Relaxed structures from a DFT study of one HF molecule in borophosphosilicate glass with three B and two P to 14 Si (modelled as Si28B6P4O75)

They can include metastable forms, forms that only their symmetry keeps from distorting, and reference structures, such as a clean host or a free molecule. Many lattices were held, and may come from another functional. Learned potentials proposed many of the starting structures, and made any amorphous part.

A cell of the film with one added HF (6 B, 1 F, 1 H, 75 O, 4 P and 28 Si atoms), relaxed in r2SCAN+rVV10:
115
Lattice="11.586 -0.1033 0.2494 -0.1051 11.793 0.2544 0.2481 0.2535 11.7058" pbc="T T T"
O 8.381 1.165 0.433
Si 7.273 2.36 0.395
O -0.018 9.652 0.437
Si 1.867 6.964 0.749
O 2.154 8.591 0.809
O 0.286 6.713 0.922
O 1.886 11.068 0.897
O 5.884 1.739 0.985
O 9.572 7.971 1.034
Si 5.43 10.31 1.22
O 7.721 3.62 1.286
O 7.024 10.637 1.265
B 5.964 7.655 1.354
O 0.059 0.906 1.636
O 5.205 8.768 1.634
O 9.566 5.42 1.786
Si 10.387 6.779 1.772
Si 1.422 0.101 1.942
O 2.757 6.278 1.917
O 2.56 1.149 2.312
F 0.944 3.811 2.346
Si 8.889 4.054 2.311
O 4.771 11.326 2.3
Si 5.517 1.001 2.38
O 9.926 2.825 2.367
O 6.181 6.784 2.383
O 9.354 0.251 2.947
Si 10.507 1.409 2.856
H 0.477 4.27 3.054
O 6.833 0.886 3.285
B 3.17 1.79 3.333
O 4.529 1.909 3.281
O 10.635 7.303 3.331
O 1.04 10.831 3.38
Si 2.769 6.298 3.538
O 8.241 4.326 3.763
Si 5.732 7.087 3.929
O 1.413 7.182 3.913
Si 8.117 0.257 3.991
O 4.114 6.997 4.071
O 2.605 4.903 4.289
O 11.011 1.615 4.409
O 2.51 2.302 4.402
O 11.358 5.119 4.375
P 11.516 6.581 4.396
O 6.152 8.562 4.385
B 1.438 10.527 4.644
O 7.723 10.571 4.806
O 6.506 6.028 4.854
Si 7.544 4.823 5.121
O 2.678 10.889 5.085
O 8.536 1.233 5.221
Si 2.847 3.638 5.25
Si 6.513 9.714 5.437
O 0.533 9.863 5.426
Si 10.021 1.65 5.694
O 4.377 3.744 5.743
O 11.128 7.268 5.719
O 5.242 10.698 5.65
O 6.743 3.598 5.793
B 5.527 3.156 6.201
O 8.699 5.288 6.185
Si 0.281 8.56 6.323
Si 3.758 10.753 6.291
O 10.031 3.054 6.454
O 1.828 3.601 6.512
O 10.514 0.516 6.767
O 6.973 9.035 6.83
O 1.671 7.983 6.868
O 3.709 0.225 7.012
O 5.495 2.116 7.078
O 3.558 9.403 7.139
Si 9.456 4.325 7.256
B 2.757 8.414 7.588
O 10.817 8.756 7.728
O 0.89 1.373 7.753
Si 1.71 2.781 7.902
Si 4.362 1.368 7.953
O 10.768 5.028 7.957
P 11.018 0.739 8.239
O 3.17 2.36 8.423
O 8.394 3.932 8.393
Si 7.244 9.335 8.39
O 8.695 10.041 8.573
O 3.085 7.776 8.733
O 0.861 3.686 8.943
O 5.835 4.459 8.896
O 1.05 6.117 8.927
Si 10.235 9.692 8.882
O 6.052 10.286 8.922
O 3.566 5.222 9.032
O 11.125 11.061 8.97
O 10.182 1.558 9.104
O 7.273 7.975 9.248
O 5.073 0.788 9.269
P 11.56 4.877 9.315
B 4.899 5.355 9.328
Si 7.344 4.269 9.546
Si 2.56 6.439 9.457
O 5.258 6.456 10.077
Si 5.858 11.381 10.098
O 7.709 5.653 10.324
O 10.421 8.902 10.277
O 2.033 10.145 10.341
Si 6.773 6.967 10.398
O 10.748 4.925 10.517
O 7.356 11.821 10.54
O 7.24 3.063 10.591
O 2.561 6.617 11.048
O 5.127 10.784 11.419
O 6.751 7.709 11.824
Si 10.352 9.431 11.798
P 1.74 10.068 11.763
O 9.531 10.804 11.793
Si 8.21 11.702 11.913

A cell of the film with one added HF (6 B, 1 F, 1 H, 75 O, 4 P and 28 Si atoms), relaxed in r2SCAN+rVV10:
115
Lattice="11.586 -0.1033 0.2494 -0.1051 11.793 0.2544 0.2481 0.2535 11.7058" pbc="T T T"
Si 7.289 2.371 0.41
O 8.383 1.165 0.465
O -0.018 9.662 0.506
Si 1.841 6.964 0.733
O 2.153 8.583 0.816
O 0.261 6.717 0.901
O 1.908 11.058 0.942
O 5.878 1.778 0.978
O 9.554 7.981 1.065
Si 5.407 10.331 1.188
O 7.758 3.611 1.312
B 5.924 7.688 1.341
O 7.009 10.63 1.286
O 5.153 8.796 1.609
O 0.091 0.918 1.653
O 9.559 5.431 1.808
Si 10.378 6.79 1.796
O 2.707 6.241 1.894
Si 1.439 0.097 1.979
O 2.563 1.168 2.343
O 10.01 2.845 2.35
Si 8.929 4.047 2.335
O 4.741 11.357 2.257
Si 5.516 1.011 2.36
O 6.142 6.82 2.37
O 9.365 0.243 2.908
Si 10.514 1.403 2.859
O 6.843 0.862 3.235
O 4.548 1.899 3.304
O 10.641 7.323 3.338
B 3.197 1.758 3.383
O 1.046 10.849 3.431
Si 2.716 6.244 3.518
O 8.262 4.267 3.785
Si 8.119 0.224 3.945
O 1.397 7.147 3.931
Si 5.693 7.072 3.925
O 4.083 6.888 4.067
O 2.507 4.8 4.166
O 10.999 1.601 4.415
O 11.272 5.13 4.448
P 11.48 6.571 4.427
O 6.043 8.554 4.423
O 2.542 2.236 4.472
O 7.721 10.524 4.723
B 1.472 10.551 4.69
O 6.536 6.034 4.809
Si 7.543 4.814 5.113
O 2.732 10.896 5.086
O 8.526 1.2 5.17
Si 2.818 3.639 5.236
Si 6.514 9.714 5.426
O 0.582 9.917 5.511
Si 9.986 1.631 5.685
O 4.352 3.872 5.685
O 11.115 7.342 5.718
O 5.29 10.752 5.673
O 6.709 3.619 5.798
B 5.464 3.209 6.153
O 8.688 5.287 6.18
Si 0.326 8.567 6.34
Si 3.801 10.741 6.304
O 9.992 3.02 6.474
O 1.826 3.61 6.521
O 10.508 0.483 6.742
O 1.727 7.952 6.815
O 7.02 9.053 6.813
O 5.35 2.134 6.966
O 3.691 0.153 7.087
O 3.637 9.342 7.078
Si 9.458 4.332 7.241
B 2.811 8.379 7.541
O 0.838 1.404 7.765
O 10.913 8.719 7.801
F 7.83 1.213 7.928
Si 4.342 1.362 7.945
Si 1.697 2.794 7.91
O 10.793 5.028 7.913
P 11.006 0.7 8.205
O 3.132 2.327 8.446
O 8.432 3.988 8.423
Si 7.273 9.35 8.377
H 8.592 1.335 8.509
O 8.746 10.003 8.582
O 3.11 7.77 8.711
O 5.845 4.452 8.918
O 1.066 6.126 8.884
Si 10.28 9.662 8.915
O 6.097 10.323 8.899
O 0.846 3.696 8.953
O 3.569 5.209 9.035
O 11.154 11.05 8.966
O 10.098 1.478 9.063
O 5.126 0.845 9.247
O 7.254 7.985 9.233
P 11.562 4.905 9.283
B 4.903 5.349 9.335
Si 2.57 6.441 9.437
Si 7.36 4.291 9.563
O 5.248 6.459 10.074
Si 5.906 11.427 10.065
O 7.695 5.677 10.349
O 10.456 8.915 10.331
Si 6.757 6.991 10.396
O 1.996 10.165 10.373
O 10.742 4.977 10.478
O 7.295 3.075 10.6
O 7.396 11.819 10.571
O 2.538 6.627 11.027
O 5.147 10.822 11.377
O 6.722 7.747 11.813
Si 10.358 9.441 11.849
P 1.733 10.072 11.798
O 9.545 10.816 11.843
Si 8.215 11.698 11.958

A cell of the film with one added HF (6 B, 1 F, 1 H, 75 O, 4 P and 28 Si atoms), relaxed in r2SCAN+rVV10:
115
Lattice="11.586 -0.1033 0.2494 -0.1051 11.793 0.2544 0.2481 0.2535 11.7058" pbc="T T T"
O 8.369 1.199 0.439
Si 7.263 2.4 0.413
O -0.035 9.701 0.434
F 4.598 4.684 0.617
Si 1.833 7.028 0.706
O 2.131 8.642 0.83
O 0.266 6.743 0.88
O 1.874 11.125 0.862
O 5.878 1.767 0.997
H 3.915 5.199 1.02
O 9.556 8.01 0.999
Si 5.41 10.345 1.184
O 7.006 10.664 1.239
O 7.743 3.63 1.321
B 5.947 7.701 1.321
O 0.071 0.972 1.641
O 5.169 8.804 1.597
Si 10.369 6.824 1.748
O 9.554 5.465 1.761
O 2.732 6.259 1.847
Si 1.434 0.157 1.915
O 2.572 1.223 2.256
Si 8.921 4.093 2.319
O 4.749 11.351 2.273
Si 5.514 1.012 2.378
O 10.006 2.896 2.359
O 6.188 6.848 2.359
O 9.351 0.3 2.926
Si 10.505 1.452 2.862
O 6.828 0.878 3.279
B 3.176 1.796 3.324
O 4.532 1.89 3.316
O 10.633 7.364 3.289
O 1.076 10.893 3.359
Si 2.732 6.301 3.494
O 8.281 4.36 3.773
Si 5.715 7.119 3.901
O 1.403 7.203 3.857
Si 8.119 0.262 3.977
O 4.095 6.968 4.011
O 2.56 4.864 4.158
O 10.993 1.638 4.42
O 2.484 2.301 4.378
O 11.298 5.183 4.413
P 11.484 6.627 4.378
O 6.071 8.599 4.396
B 1.492 10.61 4.623
O 6.513 6.074 4.817
O 7.742 10.559 4.759
O 2.747 10.964 5.027
Si 7.548 4.87 5.107
O 8.524 1.225 5.221
Si 2.818 3.658 5.197
Si 6.521 9.741 5.426
O 0.597 9.98 5.438
Si 9.996 1.681 5.701
O 6.723 3.646 5.75
O 4.354 3.791 5.672
O 11.123 7.408 5.663
O 5.293 10.776 5.663
B 5.503 3.206 6.146
O 8.668 5.339 6.201
Si 0.315 8.648 6.285
Si 3.793 10.814 6.264
O 9.978 3.09 6.447
O 1.824 3.654 6.476
O 10.499 0.565 6.787
O 1.702 8.017 6.783
O 6.998 9.062 6.814
O 3.703 0.269 6.999
O 5.472 2.173 7.027
O 3.576 9.448 7.08
Si 9.425 4.364 7.261
B 2.77 8.461 7.524
O 0.892 1.441 7.73
O 10.89 8.846 7.723
Si 4.361 1.422 7.925
Si 1.716 2.845 7.875
O 10.747 5.063 7.953
P 11.024 0.813 8.247
O 3.173 2.417 8.396
O 8.367 3.972 8.4
Si 7.286 9.39 8.367
O 8.732 10.116 8.519
O 3.067 7.846 8.688
O 0.879 3.755 8.92
O 5.805 4.479 8.923
O 1.036 6.186 8.896
Si 10.265 9.766 8.865
O 6.081 10.331 8.893
O 3.552 5.285 9.013
O 11.137 11.143 8.999
O 10.204 1.649 9.11
O 5.089 0.838 9.229
P 11.559 4.932 9.298
B 4.892 5.425 9.292
O 7.365 8.051 9.254
Si 2.551 6.51 9.412
Si 7.317 4.305 9.56
O 5.272 6.589 9.918
Si 5.868 11.428 10.065
O 7.683 5.697 10.319
O 10.424 8.962 10.256
O 2.019 10.152 10.334
Si 6.777 7.031 10.354
O 10.771 4.974 10.516
O 7.359 11.87 10.522
O 7.242 3.104 10.61
O 2.561 6.705 11.008
O 5.12 10.831 11.379
O 6.717 7.757 11.787
Si 10.339 9.478 11.779
P 1.72 10.111 11.754
O 9.522 10.851 11.785
Si 8.198 11.744 11.903

A cell of the film with one added HF (6 B, 1 F, 1 H, 75 O, 4 P and 28 Si atoms), relaxed in r2SCAN+rVV10:
115
Lattice="11.586 -0.1033 0.2494 -0.1051 11.793 0.2544 0.2481 0.2535 11.7058" pbc="T T T"
O 8.443 1.226 0.445
Si 7.316 2.402 0.429
O 0.008 9.644 0.505
Si 1.839 6.942 0.756
O 2.167 8.556 0.84
O 0.255 6.734 0.929
O 5.933 1.784 1.037
O 1.926 11.035 0.951
O 9.559 8.025 1.12
Si 5.508 10.397 1.217
O 7.796 3.643 1.318
B 5.963 7.672 1.327
O 7.107 10.702 1.27
O 5.277 8.841 1.549
O 0.106 0.898 1.683
O 9.574 5.454 1.833
Si 10.379 6.82 1.835
O 2.694 6.212 1.92
Si 1.454 0.066 1.993
Si 5.569 1.041 2.426
O 2.6 1.117 2.352
O 10.041 2.85 2.382
Si 8.964 4.059 2.353
O 6.102 6.819 2.387
O 4.86 11.35 2.365
O 9.361 0.258 2.942
Si 10.529 1.398 2.882
O 6.879 0.969 3.339
O 4.551 1.923 3.323
B 3.206 1.733 3.391
O 10.645 7.332 3.385
O 1.064 10.812 3.439
Si 2.705 6.204 3.542
O 8.29 4.275 3.799
Si 5.674 7.055 3.941
Si 8.127 0.224 3.993
O 1.392 7.108 3.976
O 4.068 6.845 4.102
O 2.497 4.752 4.172
O 11.02 1.564 4.441
O 11.257 5.096 4.424
O 5.995 8.539 4.45
O 2.53 2.188 4.479
P 11.472 6.535 4.452
B 1.435 10.504 4.711
O 7.662 10.514 4.693
O 6.544 6.032 4.821
Si 7.547 4.806 5.117
Si 2.798 3.592 5.245
O 2.668 10.856 5.177
O 8.566 1.1 5.285
Si 6.471 9.712 5.431
O 0.517 9.844 5.479
Si 10.037 1.582 5.73
O 6.695 3.59 5.743
O 4.328 3.821 5.714
O 5.235 10.733 5.693
O 11.107 7.257 5.774
B 5.466 3.164 6.118
O 8.667 5.248 6.223
Si 0.286 8.527 6.363
Si 3.768 10.72 6.364
O 10.007 2.998 6.462
O 1.793 3.567 6.518
O 10.563 0.47 6.809
O 6.983 9.088 6.829
O 5.401 2.06 6.904
O 1.702 7.943 6.853
O 3.695 0.128 7.155
O 3.616 9.327 7.174
Si 9.425 4.26 7.266
B 2.771 8.362 7.583
O 0.924 1.325 7.806
O 10.887 8.71 7.825
Si 4.378 1.369 7.938
Si 1.714 2.753 7.915
O 10.73 4.961 7.984
P 11.046 0.704 8.284
O 3.189 2.363 8.414
O 8.359 3.833 8.386
Si 7.223 9.364 8.401
O 8.718 9.962 8.616
O 3.051 7.731 8.767
O 5.793 4.365 8.868
O 1.013 6.079 8.914
Si 10.256 9.649 8.949
O 6.11 10.416 8.913
O 0.862 3.651 8.961
O 3.518 5.153 9.019
O 11.13 11.03 9.034
O 10.212 1.545 9.128
O 5.211 0.938 9.238
O 7.104 7.992 9.224
P 11.533 4.822 9.328
B 4.86 5.248 9.327
Si 7.316 4.244 9.523
Si 2.515 6.358 9.467
H 3.974 8.554 9.856
O 5.213 6.312 10.116
Si 5.957 11.514 10.098
O 7.69 5.674 10.197
Si 6.698 6.946 10.376
O 10.432 8.882 10.358
O 2.03 10.121 10.384
O 10.749 4.869 10.548
O 7.481 11.878 10.521
O 7.231 3.104 10.638
F 4.572 8.767 10.566
O 2.509 6.57 11.051
O 5.21 11.065 11.463
O 6.774 7.611 11.834
P 1.76 10.043 11.811
O 9.616 10.862 11.821
Si 10.371 9.453 11.864
Si 8.294 11.762 11.917

A cell of the film with one added HF (6 B, 1 F, 1 H, 75 O, 4 P and 28 Si atoms), relaxed in r2SCAN+rVV10:
115
Lattice="11.5217 0.0742 -0.0318 0.0749 11.6752 -0.374 -0.0308 -0.3733 11.58" pbc="T T T"
O 4.223 7.626 0.069
O 6.282 11.007 0.223
Si 7.143 0.643 0.349
O 1.928 3.417 0.329
Si 8.47 8.076 0.285
O 3.718 10.379 0.301
Si 0.236 0.684 0.414
Si 3.514 3.666 0.48
O 1.88 6.658 0.508
O 9.153 9.497 0.577
O 3.888 5.227 0.729
O 11.122 11.235 0.809
P 3.42 6.714 0.864
O 8.573 0.405 1.053
O 6.414 1.909 1.072
O 9.396 5.049 1.098
Si 5.01 10.713 1.187
Si 9.59 10.892 1.231
O 0.253 2.027 1.296
B 0.943 3.195 1.263
O 8.187 7.331 1.701
O 4.028 2.896 1.793
Si 5.235 1.923 2.179
O 0.675 4.117 2.228
Si 8.757 5.924 2.297
O 5.376 9.626 2.332
O 4.659 0.431 2.377
O 3.438 6.997 2.416
O 9.494 10.827 2.839
O 7.497 5.165 2.977
O 9.952 6.207 3.338
O 5.24 5.426 3.543
O 5.821 2.46 3.6
O 2.68 4.846 3.642
Si 1.297 4.055 3.719
B 6.537 5.821 3.705
Si 3.755 6.004 3.699
B 5.286 9.758 3.696
O 1.577 2.51 4.099
O 11.412 0.541 4.181
Si 10.368 11.111 4.163
O 4.15 10.288 4.254
O 6.872 6.874 4.492
O 6.324 9.403 4.499
O 0.273 4.75 4.748
O 11.047 9.735 4.695
Si 10.507 5.8 4.792
Si 1.021 1.3 5.006
O 7.073 0.983 5.097
P 5.866 1.961 5.062
O 3.59 6.871 5.085
O 8.761 8.59 5.098
Si 7.194 8.258 5.225
O 4.607 1.1 5.256
Si 3.766 11.479 5.262
O 2.18 0.26 5.394
O 10.972 7.174 5.509
O 9.32 5.047 5.576
Si 10.289 8.63 5.611
O 9.352 -0.028 5.744
F 3.679 3.876 5.864
O 5.967 3.057 6.04
H 4.643 3.705 6.043
Si 8.264 1.039 6.25
O 8.841 2.531 6.209
O 0.35 1.922 6.332
P 4.186 6.62 6.527
O 5.387 5.792 6.607
Si 9.162 3.999 6.8
O 6.901 8.245 6.824
O 3.981 11.094 6.803
O 4.509 8.065 7.045
O 10.384 9.057 7.159
O 2.977 6.115 7.389
O 10.611 3.97 7.543
O 7.553 0.53 7.59
Si 0.372 2.936 7.573
O 1.691 3.811 7.608
B 5.821 8.04 7.625
O 8.024 4.571 7.763
O 10.995 11.46 8.057
Si 2.788 4.753 8.289
Si 10.245 10.025 8.412
O 6.017 10.672 8.429
O 4.16 3.973 8.531
Si 4.527 -0.224 8.622
Si 7.476 11.385 8.598
O 4.787 1.376 8.669
O 8.698 10.321 8.773
O 9.397 1.76 8.865
O 0.385 1.956 8.915
O 5.902 7.856 8.95
P 10.668 1.133 9.202
Si 4.956 2.834 9.344
Si 7.538 4.486 9.294
O 3.586 10.971 9.397
O 6.497 3.266 9.487
O 2.203 5.202 9.733
O 11.058 9.41 9.653
O 6.82 5.846 9.775
B 6.617 7.19 9.897
O 0.511 7.223 9.973
B 0.647 8.573 9.955
O 8.885 4.285 10.177
O 1.862 9.125 10.208
O 7.289 0.551 10.356
Si 2.743 10.403 10.642
O 10.774 0.745 10.689
Si 1.099 5.898 10.667
O 4.26 2.716 10.799
O 11.373 4.974 10.921
O 9.471 6.747 11.049
O 7.127 7.901 10.951
Si 9.777 5.155 11.184
O 1.676 -0.087 11.511

A cell of the film with one added HF (6 B, 1 F, 1 H, 75 O, 4 P and 28 Si atoms), relaxed in r2SCAN+rVV10:
115
Lattice="11.5217 0.0742 -0.0318 0.0749 11.6752 -0.374 -0.0308 -0.3733 11.58" pbc="T T T"
O 6.264 11.128 0.142
O 1.976 3.347 0.241
O 3.729 10.446 0.227
Si 7.157 0.749 0.348
Si 8.444 8.088 0.305
Si 3.552 3.673 0.406
O 1.743 6.567 0.444
Si 0.234 0.764 0.457
O 9.106 9.544 0.476
O 3.833 5.272 0.594
O 3.997 7.752 0.581
O 11.097 11.293 0.799
P 3.185 6.614 1.027
O 8.564 0.452 1.077
O 6.455 2 1.124
O 9.378 5.07 1.124
Si 5.007 10.82 1.117
Si 9.568 10.903 1.196
B 1.128 3.176 1.313
O 0.335 2.074 1.405
O 4.068 3.011 1.777
O 8.284 7.409 1.773
Si 5.249 2.012 2.208
O 5.428 9.729 2.232
O 4.632 0.524 2.322
O 1.15 4.111 2.308
Si 8.802 5.97 2.337
O 2.993 6.604 2.573
O 9.477 10.734 2.797
O 7.519 5.244 3.008
O 10.038 6.199 3.341
O 5.224 5.498 3.425
B 5.415 9.857 3.594
O 5.757 2.533 3.659
B 6.511 5.897 3.663
Si 1.46 3.941 3.889
Si 3.739 5.895 3.863
Si 10.309 11.047 4.143
O 11.366 0.467 4.163
O 1.593 2.37 4.193
O 2.893 4.593 4.244
O 4.288 10.32 4.218
O 6.526 9.537 4.309
O 6.755 6.964 4.454
O 0.319 4.695 4.735
O 11.036 9.707 4.708
Si 10.572 5.771 4.798
Si 1.001 1.134 5.032
O 6.946 0.965 5.111
P 5.777 2.023 5.134
O 3.665 6.951 5.115
Si 7.22 8.337 5.121
O 8.814 8.476 5.064
Si 3.788 11.459 5.232
O 4.468 1.187 5.257
O 2.151 0.065 5.372
O 9.364 5.005 5.531
O 11.026 7.136 5.556
Si 10.315 8.588 5.635
O 9.25 -0.076 5.68
O 5.932 3.05 6.147
Si 8.189 1.024 6.203
O 8.835 2.493 6.157
O 0.342 1.732 6.374
O 5.363 5.719 6.577
P 4.209 6.608 6.572
O 6.843 8.419 6.685
Si 9.205 3.95 6.751
O 4.044 11.043 6.759
O 4.538 8.002 7.195
O 10.353 9.089 7.167
O 2.932 6.061 7.304
O 1.782 3.694 7.391
O 10.682 3.914 7.45
Si 0.423 2.856 7.516
O 7.552 0.553 7.596
B 5.897 8.123 7.603
O 8.119 4.578 7.736
Si 2.726 4.715 8.219
Si 10.218 10.048 8.437
O 10.938 -0.199 8.531
O 4.11 3.991 8.502
O 5.999 10.747 8.506
Si 4.493 -0.217 8.602
O 4.695 1.387 8.612
O 9.44 1.813 8.842
O 8.677 10.367 8.797
O 0.436 1.977 8.924
O 6.239 8.021 8.892
Si 7.393 -0.226 8.996
P 10.694 1.188 9.235
Si 7.515 4.487 9.22
Si 4.941 2.844 9.252
O 6.484 3.258 9.338
O 3.486 10.969 9.318
O 1.976 5.049 9.603
O 6.777 5.851 9.658
O 11.001 9.387 9.674
F 3.875 7.063 9.759
O 0.491 7.213 9.921
B 6.672 7.193 9.864
B 0.602 8.569 9.966
O 8.774 4.268 10.218
O 1.793 9.145 10.273
O 7.331 0.664 10.357
Si 0.989 5.841 10.578
Si 2.69 10.441 10.611
H 3.976 7.304 10.714
O 10.778 0.905 10.75
O 4.349 2.733 10.762
O 11.266 4.941 10.874
O 9.412 6.745 11.041
O 7.028 7.774 11.064
Si 9.691 5.146 11.186
O 1.651 -0.038 11.506

A cell of the film with one added HF (6 B, 1 F, 1 H, 75 O, 4 P and 28 Si atoms), relaxed in r2SCAN+rVV10:
115
Lattice="11.5217 0.0742 -0.0318 0.0749 11.6752 -0.374 -0.0308 -0.3733 11.58" pbc="T T T"
O 1.998 3.334 0.221
Si 8.481 8.131 0.221
O 1.841 6.626 0.347
O 4.179 7.702 0.323
O 3.786 10.447 0.321
O 6.338 11.087 0.276
Si 7.189 0.728 0.405
Si 3.578 3.647 0.381
O 9.156 9.568 0.442
Si 0.29 0.72 0.453
O 3.881 5.236 0.53
O 11.155 11.271 0.827
P 3.326 6.658 0.856
O 8.633 0.475 1.077
O 9.463 5.131 1.078
O 6.487 1.981 1.177
Si 5.057 10.793 1.226
Si 9.616 10.909 1.195
B 1.132 3.164 1.276
O 0.373 2.042 1.383
O 8.258 7.422 1.667
O 4.09 2.98 1.755
Si 5.268 2.004 2.246
O 1.088 4.115 2.253
Si 8.804 6.008 2.267
O 4.68 0.51 2.407
O 3.121 6.687 2.422
O 5.442 9.699 2.36
O 9.488 10.721 2.791
O 7.521 5.251 2.904
O 9.983 6.272 3.333
O 5.254 5.515 3.416
B 6.552 5.874 3.646
O 5.744 2.547 3.704
Si 3.742 5.919 3.723
B 5.314 9.809 3.72
Si 1.422 3.974 3.83
O 2.875 4.626 4.097
Si 10.308 11.029 4.146
O 11.393 0.424 4.169
O 1.543 2.411 4.198
O 4.176 10.366 4.24
O 6.873 6.862 4.514
O 6.304 9.393 4.552
O 0.308 4.762 4.681
O 10.973 9.67 4.731
Si 10.523 5.788 4.771
O 3.599 6.946 5.008
Si 0.961 1.173 5.05
O 6.922 0.964 5.171
P 5.769 2.038 5.182
O 8.708 8.553 5.245
O 4.458 1.212 5.328
Si 7.141 8.234 5.288
Si 3.754 11.496 5.301
O 2.126 0.164 5.5
O 9.338 4.951 5.469
O 10.922 7.124 5.595
O 9.249 -0.055 5.659
Si 10.254 8.592 5.704
Si 8.191 1.01 6.236
O 8.809 2.489 6.221
O 5.939 3.078 6.181
O 0.223 1.784 6.345
O 5.306 5.769 6.526
P 4.107 6.59 6.455
Si 9.173 3.969 6.745
O 4.069 11.016 6.804
O 6.747 8.199 6.867
O 4.346 8.012 7.107
O 2.873 5.991 7.204
O 10.356 9.077 7.231
O 1.748 3.653 7.388
H 2.754 8.866 7.388
F 1.825 9.046 7.412
Si 0.358 2.87 7.514
O 10.644 3.961 7.466
O 7.619 0.499 7.642
O 8.092 4.635 7.716
B 5.681 8.025 7.678
Si 2.733 4.66 8.163
O 4.121 3.937 8.438
O 10.889 -0.153 8.479
Si 10.275 10.063 8.475
O 6.06 10.679 8.509
Si 4.565 -0.247 8.634
O 4.798 1.353 8.604
Si 7.514 11.408 8.673
O 9.408 1.847 8.95
O 0.401 1.997 8.919
O 8.734 10.347 8.899
O 5.744 7.872 9.006
Si 4.977 2.826 9.233
Si 7.534 4.524 9.219
P 10.674 1.198 9.255
O 6.502 3.296 9.352
O 3.597 10.944 9.386
O 2.095 5.121 9.564
O 6.796 5.885 9.675
O 11.161 9.488 9.685
O 0.546 7.247 9.818
B 6.562 7.209 9.883
B 0.722 8.596 9.925
O 8.815 4.316 10.186
O 1.93 9.082 10.319
O 7.298 0.624 10.402
Si 1.055 5.894 10.513
O 10.829 0.843 10.747
O 4.352 2.691 10.725
Si 2.782 10.405 10.669
O 11.329 4.991 10.795
O 7.098 7.904 10.93
O 9.462 6.79 10.973
Si 9.756 5.196 11.132
O 1.708 -0.081 11.512

A cell of the film with one added HF (6 B, 1 F, 1 H, 75 O, 4 P and 28 Si atoms), relaxed in r2SCAN+rVV10:
115
Lattice="11.5217 0.0742 -0.0318 0.0749 11.6752 -0.374 -0.0308 -0.3733 11.58" pbc="T T T"
O 1.747 0.323 0.008
O 1.988 3.305 0.23
Si 8.491 8.105 0.243
O 4.171 7.688 0.307
O 3.775 10.43 0.329
O 6.328 11.064 0.279
Si 7.174 0.707 0.395
Si 3.572 3.638 0.386
O 1.827 6.631 0.37
Si 0.273 0.729 0.462
O 9.169 9.544 0.474
O 3.853 5.226 0.557
O 11.141 11.29 0.847
P 3.317 6.659 0.868
O 8.624 0.458 1.059
O 9.475 5.095 1.064
O 6.476 1.962 1.164
Si 5.051 10.773 1.235
Si 9.601 10.901 1.208
B 1.117 3.192 1.276
O 0.292 2.09 1.379
O 4.083 2.957 1.75
O 8.275 7.379 1.678
Si 5.266 1.988 2.244
O 1.087 4.134 2.253
Si 8.821 5.955 2.269
O 4.678 0.494 2.412
O 3.126 6.711 2.431
O 5.433 9.681 2.371
H 10.558 2.559 2.502
O 9.473 10.737 2.804
O 7.529 5.213 2.904
F 10.037 2.881 3.228
O 10.009 6.237 3.318
O 5.271 5.558 3.413
O 5.741 2.543 3.696
Si 3.756 5.941 3.733
B 6.581 5.861 3.652
B 5.305 9.783 3.734
Si 1.438 3.993 3.834
O 2.904 4.628 4.073
Si 10.31 11.049 4.149
O 11.401 0.429 4.154
O 1.552 2.422 4.171
O 4.181 10.363 4.255
O 6.948 6.823 4.531
O 6.282 9.338 4.564
O 0.36 4.797 4.71
O 10.987 9.69 4.727
Si 10.543 5.781 4.765
Si 0.963 1.192 5.031
O 3.579 6.967 5.011
O 6.934 0.96 5.153
P 5.778 2.033 5.174
O 8.717 8.591 5.236
O 4.467 1.208 5.328
Si 7.162 8.209 5.297
Si 3.748 11.501 5.299
O 2.123 0.174 5.471
O 9.36 4.966 5.485
O 10.928 7.139 5.569
O 9.266 -0.042 5.675
Si 10.261 8.603 5.686
Si 8.192 1.021 6.231
O 8.806 2.497 6.236
O 5.956 3.066 6.177
O 0.242 1.808 6.332
O 5.275 5.723 6.463
P 4.118 6.608 6.452
Si 9.175 3.977 6.747
O 4.007 11.043 6.817
O 6.809 8.163 6.885
O 4.418 8.002 7.095
O 2.879 6.03 7.225
O 10.408 9.071 7.223
O 1.747 3.681 7.409
Si 0.364 2.884 7.512
O 10.64 3.961 7.484
O 7.602 0.505 7.63
O 8.087 4.643 7.713
B 5.721 8.014 7.68
Si 2.741 4.693 8.169
O 4.125 3.957 8.441
O 10.882 -0.167 8.477
Si 10.247 10.056 8.465
O 6.027 10.679 8.485
Si 4.535 -0.231 8.632
O 4.794 1.366 8.6
Si 7.484 11.399 8.649
O 0.402 1.983 8.904
O 8.701 10.326 8.854
O 9.403 1.833 8.954
O 5.784 7.88 9.014
P 10.674 1.19 9.243
Si 4.974 2.837 9.229
Si 7.536 4.523 9.217
O 6.503 3.296 9.356
O 3.579 11.005 9.417
O 2.109 5.151 9.577
O 6.804 5.879 9.695
O 11.104 9.483 9.701
B 6.578 7.206 9.899
O 0.542 7.267 9.852
B 0.682 8.618 9.957
O 8.828 4.307 10.17
O 1.89 9.148 10.285
O 7.283 0.597 10.391
Si 1.058 5.905 10.526
O 10.843 0.831 10.735
O 4.339 2.701 10.719
Si 2.774 10.437 10.689
O 11.339 4.986 10.788
O 9.471 6.778 10.979
O 7.107 7.892 10.958
Si 9.762 5.183 11.124
